Relaxed structures from a DFT study of Al(CH3)Cl2 adsorbed on Al-terminated RuAl(100)

They can include metastable forms and reference structures, such as a clean host or a free molecule. Learned potentials proposed many of the starting structures, and made any amorphous part.

A slab (Al49CCl2H3Ru36), relaxed in rev-vdW-DF2 with the first 48 atoms held:
91
Lattice="10.7907 0 0 -4.1503 9.9606 0 0 0 27.5" pbc="T T F"
Al 0 0 6
Al 4.15 0.83 6
Al 8.3 1.66 6
Al 1.66 2.49 6
Al 5.81 3.32 6
Al -0.83 4.15 6
Al 3.32 4.98 6
Al 7.471 5.81 6
Al 0.83 6.64 6
Al 4.98 7.471 6
Al -1.66 8.3 6
Al 2.49 9.131 6
Ru 2.075 0.415 7.496
Ru 6.225 1.245 7.496
Ru -0.415 2.075 7.496
Ru 3.735 2.905 7.496
Ru 7.886 3.735 7.496
Ru 1.245 4.565 7.496
Ru 5.395 5.395 7.496
Ru -1.245 6.225 7.496
Ru 2.905 7.056 7.496
Ru 7.055 7.886 7.496
Ru 0.415 8.716 7.496
Ru 4.565 9.546 7.496
Al 0 0 8.993
Al 4.15 0.83 8.993
Al 8.3 1.66 8.993
Al 1.66 2.49 8.993
Al 5.81 3.32 8.993
Al -0.83 4.15 8.993
Al 3.32 4.98 8.993
Al 7.471 5.81 8.993
Al 0.83 6.64 8.993
Al 4.98 7.471 8.993
Al -1.66 8.3 8.993
Al 2.49 9.131 8.993
Ru 2.075 0.415 10.489
Ru 6.225 1.245 10.489
Ru -0.415 2.075 10.489
Ru 3.735 2.905 10.489
Ru 7.886 3.735 10.489
Ru 1.245 4.565 10.489
Ru 5.395 5.395 10.489
Ru -1.245 6.225 10.489
Ru 2.905 7.056 10.489
Ru 7.055 7.886 10.489
Ru 0.415 8.716 10.489
Ru 4.565 9.546 10.489
Al 4.156 0.83 11.953
Al 8.311 1.629 11.993
Al 1.656 2.485 11.957
Al 5.813 3.316 11.953
Al -0.828 4.144 11.958
Al 3.323 4.986 11.957
Al 7.467 5.833 11.961
Al 0.837 6.641 11.958
Al 4.978 7.502 12.013
Al -1.682 8.295 11.961
Al 2.523 9.133 11.993
Al 6.61 9.951 12.012
Ru 2.088 0.416 13.509
Ru 6.237 1.237 13.512
Ru -0.414 2.054 13.525
Ru 3.741 2.901 13.497
Ru 7.884 3.759 13.487
Ru 1.246 4.565 13.494
Ru 5.399 5.383 13.509
Ru -1.238 6.22 13.519
Ru 2.925 7.062 13.524
Ru 0.393 8.708 13.487
Ru 7.025 7.905 13.551
Ru 4.585 9.533 14.073
Al 4.153 0.836 14.774
Al 8.274 1.814 14.822
Al 1.669 2.504 14.765
Al 5.806 3.316 14.774
Al -0.817 4.137 14.775
Al 3.311 4.967 14.764
Al 7.478 5.83 14.771
Al 0.847 6.633 14.775
Al -1.675 8.286 14.771
Al 2.338 9.096 14.822
Al 0.184 0.045 14.973
Al 5.009 7.283 14.974
Al 4.604 9.52 16.626
Cl 0.107 0.179 17.349
Cl 4.852 7.302 17.348
H 7.506 1.465 17.887
H 2.361 9.96 17.877
C 7.549 0.365 17.966
H 7.904 0.117 18.979

A slab (Al49CCl2H3Ru36), relaxed in rev-vdW-DF2 with the first 48 atoms held:
91
Lattice="10.7907 0 0 -4.1503 9.9606 0 0 0 27.5" pbc="T T F"
Al 0 0 6
Al 4.15 0.83 6
Al 8.3 1.66 6
Al 1.66 2.49 6
Al 5.81 3.32 6
Al -0.83 4.15 6
Al 3.32 4.98 6
Al 7.471 5.81 6
Al 0.83 6.64 6
Al 4.98 7.471 6
Al -1.66 8.3 6
Al 2.49 9.131 6
Ru 2.075 0.415 7.496
Ru 6.225 1.245 7.496
Ru -0.415 2.075 7.496
Ru 3.735 2.905 7.496
Ru 7.886 3.735 7.496
Ru 1.245 4.565 7.496
Ru 5.395 5.395 7.496
Ru -1.245 6.225 7.496
Ru 2.905 7.056 7.496
Ru 7.055 7.886 7.496
Ru 0.415 8.716 7.496
Ru 4.565 9.546 7.496
Al 0 0 8.993
Al 4.15 0.83 8.993
Al 8.3 1.66 8.993
Al 1.66 2.49 8.993
Al 5.81 3.32 8.993
Al -0.83 4.15 8.993
Al 3.32 4.98 8.993
Al 7.471 5.81 8.993
Al 0.83 6.64 8.993
Al 4.98 7.471 8.993
Al -1.66 8.3 8.993
Al 2.49 9.131 8.993
Ru 2.075 0.415 10.489
Ru 6.225 1.245 10.489
Ru -0.415 2.075 10.489
Ru 3.735 2.905 10.489
Ru 7.886 3.735 10.489
Ru 1.245 4.565 10.489
Ru 5.395 5.395 10.489
Ru -1.245 6.225 10.489
Ru 2.905 7.056 10.489
Ru 7.055 7.886 10.489
Ru 0.415 8.716 10.489
Ru 4.565 9.546 10.489
Al 0 0.003 11.954
Al 4.148 0.839 11.951
Al 8.303 1.664 11.954
Al 1.652 2.524 11.987
Al 5.806 3.325 11.954
Al -0.799 4.162 12.004
Al 3.289 4.983 12.005
Al 7.485 5.813 11.964
Al 0.836 6.613 12.014
Al 4.969 7.464 11.963
Al -1.657 8.28 11.959
Al 2.491 9.115 11.96
Ru 2.075 0.401 13.487
Ru 6.223 1.246 13.497
Ru -0.414 2.086 13.51
Ru 3.728 2.918 13.506
Ru 7.879 3.731 13.507
Ru 5.41 5.398 13.51
Ru 7.048 7.889 13.511
Ru 0.41 8.741 13.504
Ru 4.571 9.546 13.491
Ru -1.225 6.207 13.552
Ru 2.895 7.035 13.554
Ru 1.242 4.594 13.987
Al 10.782 0.011 14.774
Al 4.151 0.85 14.771
Al 8.298 1.645 14.766
Al 1.682 2.373 14.805
Al 5.815 3.308 14.767
Al 7.48 5.818 14.779
Al 4.971 7.478 14.78
Al -1.676 8.292 14.758
Al 2.506 9.141 14.758
Al -0.977 4.08 14.919
Al 3.488 4.976 14.917
Al 0.79 6.852 14.937
Al 1.186 4.887 16.478
H -0.094 7.351 17.248
C 0.853 6.791 17.277
H 1.695 7.494 17.352
Cl -0.57 3.864 17.455
Cl 3.188 4.596 17.463
H 0.818 6.277 18.259

A slab (Al49CCl2H3Ru36), relaxed in rev-vdW-DF2 with the first 48 atoms held:
91
Lattice="10.7907 0 0 -4.1503 9.9606 0 0 0 27.5" pbc="T T F"
Al 0 0 6
Al 4.15 0.83 6
Al 8.3 1.66 6
Al 1.66 2.49 6
Al 5.81 3.32 6
Al -0.83 4.15 6
Al 3.32 4.98 6
Al 7.471 5.81 6
Al 0.83 6.64 6
Al 4.98 7.471 6
Al -1.66 8.3 6
Al 2.49 9.131 6
Ru 2.075 0.415 7.496
Ru 6.225 1.245 7.496
Ru -0.415 2.075 7.496
Ru 3.735 2.905 7.496
Ru 7.886 3.735 7.496
Ru 1.245 4.565 7.496
Ru 5.395 5.395 7.496
Ru -1.245 6.225 7.496
Ru 2.905 7.056 7.496
Ru 7.055 7.886 7.496
Ru 0.415 8.716 7.496
Ru 4.565 9.546 7.496
Al 0 0 8.993
Al 4.15 0.83 8.993
Al 8.3 1.66 8.993
Al 1.66 2.49 8.993
Al 5.81 3.32 8.993
Al -0.83 4.15 8.993
Al 3.32 4.98 8.993
Al 7.471 5.81 8.993
Al 0.83 6.64 8.993
Al 4.98 7.471 8.993
Al -1.66 8.3 8.993
Al 2.49 9.131 8.993
Ru 2.075 0.415 10.489
Ru 6.225 1.245 10.489
Ru -0.415 2.075 10.489
Ru 3.735 2.905 10.489
Ru 7.886 3.735 10.489
Ru 1.245 4.565 10.489
Ru 5.395 5.395 10.489
Ru -1.245 6.225 10.489
Ru 2.905 7.056 10.489
Ru 7.055 7.886 10.489
Ru 0.415 8.716 10.489
Ru 4.565 9.546 10.489
Al 4.154 0.832 11.969
Al 8.302 1.664 11.985
Al 1.654 2.484 11.972
Al 5.817 3.325 11.974
Al -0.829 4.147 11.992
Al 3.325 4.981 11.969
Al 7.466 5.81 11.987
Al 0.821 6.638 11.97
Al 4.982 7.481 11.978
Al -1.666 8.293 11.975
Al 2.495 9.132 11.97
Al 6.64 9.955 11.98
Ru 2.082 0.41 13.53
Ru 6.239 1.247 13.525
Ru -0.435 2.08 13.529
Ru 3.733 2.904 13.523
Ru 7.907 3.742 13.527
Ru 1.24 4.563 13.508
Ru 5.401 5.406 13.533
Ru -1.263 6.204 13.528
Ru 2.898 7.056 13.52
Ru 0.415 8.713 13.517
Ru 4.56 9.57 13.548
Ru 7.057 7.868 13.552
Al 0 0.007 14.791
Al 4.168 0.833 14.791
Al 1.635 2.495 14.789
Al 5.829 3.327 14.766
Al 3.317 4.98 14.786
Al 0.807 6.622 14.787
Al 4.972 7.483 14.796
Al -1.656 8.277 14.792
Al 2.487 9.133 14.796
Al 8.295 1.701 14.945
Al 7.476 5.774 14.946
Al -0.79 4.154 15.02
Cl 8.157 1.883 17.319
Cl 7.428 5.55 17.317
Al -1.525 4.008 17.47
C -1.027 4.108 19.37
H -0.267 3.351 19.618
H -0.608 5.096 19.616
H 8.895 3.939 20.024
